Relaxed structures: Cs2SF4Cl2

In Cs2SF4Cl2, every Cs atom was replaced by K or Rb. Each began in the structure of Cs2SF4Cl2, and the atoms and the lattice relaxed within its symmetry.

Cs2SF4Cl2 (I4/m), relaxed in PBEsol (our DFT code):
{"group": "I4/m", "cell": {"a": 7.116, "c": 9.725}, "sites": [["Cl", "4e", 0, 0, 0.246], ["Cs", "4d", 0, 0.5, 0.25], ["F", "8h", 0.0255, 0.745, 0], ["S", "2a", 0, 0, 0]]}

Cs2SF4Cl2 (I4/m), relaxed in r2SCAN (GPAW):
{"group": "I4/m", "cell": {"a": 7.196, "c": 9.804}, "sites": [["Cl", "4e", 0, 0, 0.2466], ["Cs", "4d", 0, 0.5, 0.25], ["F", "8h", 0.0266, 0.7478, 0], ["S", "2a", 0, 0, 0]]}

Cs2SF4Cl2 (I4/m), relaxed in mBEEF (VASP):
{"group": "I4/m", "cell": {"a": 7.266, "c": 9.61}, "sites": [["Cl", "4e", 0, 0, 0.2531], ["Cs", "4d", 0, 0.5, 0.25], ["F", "8h", 0.0323, 0.7531, 0], ["S", "2a", 0, 0, 0]]}

Cs2SF4Cl2 (I4/m), relaxed in HSE06 (VASP):
{"group": "I4/m", "cell": {"a": 7.244, "c": 9.712}, "sites": [["Cl", "4e", 0, 0, 0.2453], ["Cs", "4d", 0, 0.5, 0.25], ["F", "8h", 0.0367, 0.7529, 0], ["S", "2a", 0, 0, 0]]}

Cs2SF4Cl2 (I4/m), relaxed in HSE03 (VASP):
{"group": "I4/m", "cell": {"a": 7.243, "c": 9.701}, "sites": [["Cl", "4e", 0, 0, 0.2458], ["Cs", "4d", 0, 0.5, 0.25], ["F", "8h", 0.0359, 0.7526, 0], ["S", "2a", 0, 0, 0]]}

K2SF4Cl2 (I4/m), relaxed in r2SCAN (GPAW):
{"group": "I4/m", "cell": {"a": 6.598, "c": 8.774}, "sites": [["Cl", "4e", 0, 0, 0.2743], ["F", "8h", 0.0076, 0.2765, 0], ["K", "4d", 0, 0.5, 0.25], ["S", "2a", 0, 0, 0]]}

K2SF4Cl2 (I4/m), relaxed in mBEEF (VASP):
{"group": "I4/m", "cell": {"a": 6.638, "c": 8.807}, "sites": [["Cl", "4e", 0, 0, 0.275], ["F", "8h", 0.005, 0.2726, 0], ["K", "4d", 0, 0.5, 0.25], ["S", "2a", 0, 0, 0]]}

K2SF4Cl2 (I4/m), relaxed in HSE06 (VASP):
{"group": "I4/m", "cell": {"a": 6.714, "c": 8.827}, "sites": [["Cl", "4e", 0, 0, 0.2682], ["F", "8h", 0.0021, 0.2697, 0], ["K", "4d", 0, 0.5, 0.25], ["S", "2a", 0, 0, 0]]}

K2SF4Cl2 (I4/m), relaxed in HSE03 (VASP):
{"group": "I4/m", "cell": {"a": 6.718, "c": 8.823}, "sites": [["Cl", "4e", 0, 0, 0.2686], ["F", "8h", 0.0021, 0.2698, 0], ["K", "4d", 0, 0.5, 0.25], ["S", "2a", 0, 0, 0]]}

Rb2SF4Cl2 (I4/m), relaxed in r2SCAN (GPAW):
{"group": "I4/m", "cell": {"a": 6.85, "c": 9.27}, "sites": [["Cl", "4e", 0, 0, 0.2603], ["F", "8h", 0.0051, 0.2663, 0], ["Rb", "4d", 0, 0.5, 0.25], ["S", "2a", 0, 0, 0]]}

Rb2SF4Cl2 (I4/m), relaxed in mBEEF (VASP):
{"group": "I4/m", "cell": {"a": 6.912, "c": 9.191}, "sites": [["Cl", "4e", 0, 0, 0.2643], ["F", "8h", 0.0074, 0.2616, 0], ["Rb", "4d", 0, 0.5, 0.25], ["S", "2a", 0, 0, 0]]}

Rb2SF4Cl2 (I4/m), relaxed in HSE06 (VASP):
{"group": "I4/m", "cell": {"a": 6.945, "c": 9.266}, "sites": [["Cl", "4e", 0, 0, 0.2564], ["F", "8h", 0.0011, 0.2605, 0], ["Rb", "4d", 0, 0.5, 0.25], ["S", "2a", 0, 0, 0]]}

Rb2SF4Cl2 (I4/m), relaxed in HSE03 (VASP):
{"group": "I4/m", "cell": {"a": 6.946, "c": 9.262}, "sites": [["Cl", "4e", 0, 0, 0.2568], ["F", "8h", 0.001, 0.2607, 0], ["Rb", "4d", 0, 0.5, 0.25], ["S", "2a", 0, 0, 0]]}

Rb2SF4Cl2 (I4/mmm), held on the lattice of Cs2SF4Cl2, relaxed in PBEsol (our DFT code):
{"group": "I4/mmm", "cell": {"a": 7.116, "c": 9.724}, "sites": [["Cl", "4e", 0, 0, 0.2456], ["F", "8i", 0, 0.2575, 0], ["Rb", "4d", 0, 0.5, 0.25], ["S", "2a", 0, 0, 0]]}

Rb2SF4Cl2 (I4/mmm), held on the lattice of Cs2SF4Cl2, relaxed in r2SCAN (GPAW):
{"group": "I4/mmm", "cell": {"a": 7.192, "c": 9.804}, "sites": [["Cl", "4e", 0, 0, 0.2461], ["F", "8i", 0, 0.2553, 0], ["Rb", "4d", 0, 0.5, 0.25], ["S", "2a", 0, 0, 0]]}

Rb2SF4Cl2 (I4/mmm), held on the lattice of Cs2SF4Cl2, relaxed in mBEEF (VASP):
{"group": "I4/mmm", "cell": {"a": 7.266, "c": 9.618}, "sites": [["Cl", "4e", 0, 0, 0.2519], ["F", "8i", 0, 0.2507, 0], ["Rb", "4d", 0, 0.5, 0.25], ["S", "2a", 0, 0, 0]]}

Rb2SF4Cl2 (I4/mmm), held on the lattice of Cs2SF4Cl2, relaxed in HSE06 (VASP):
{"group": "I4/mmm", "cell": {"a": 7.255, "c": 9.74}, "sites": [["Cl", "4e", 0, 0, 0.2442], ["F", "8i", 0, 0.2506, 0], ["Rb", "4d", 0, 0.5, 0.25], ["S", "2a", 0, 0, 0]]}

Rb2SF4Cl2 (I4/mmm), held on the lattice of Cs2SF4Cl2, relaxed in HSE03 (VASP):
{"group": "I4/mmm", "cell": {"a": 7.253, "c": 9.733}, "sites": [["Cl", "4e", 0, 0, 0.2446], ["F", "8i", 0, 0.2508, 0], ["Rb", "4d", 0, 0.5, 0.25], ["S", "2a", 0, 0, 0]]}
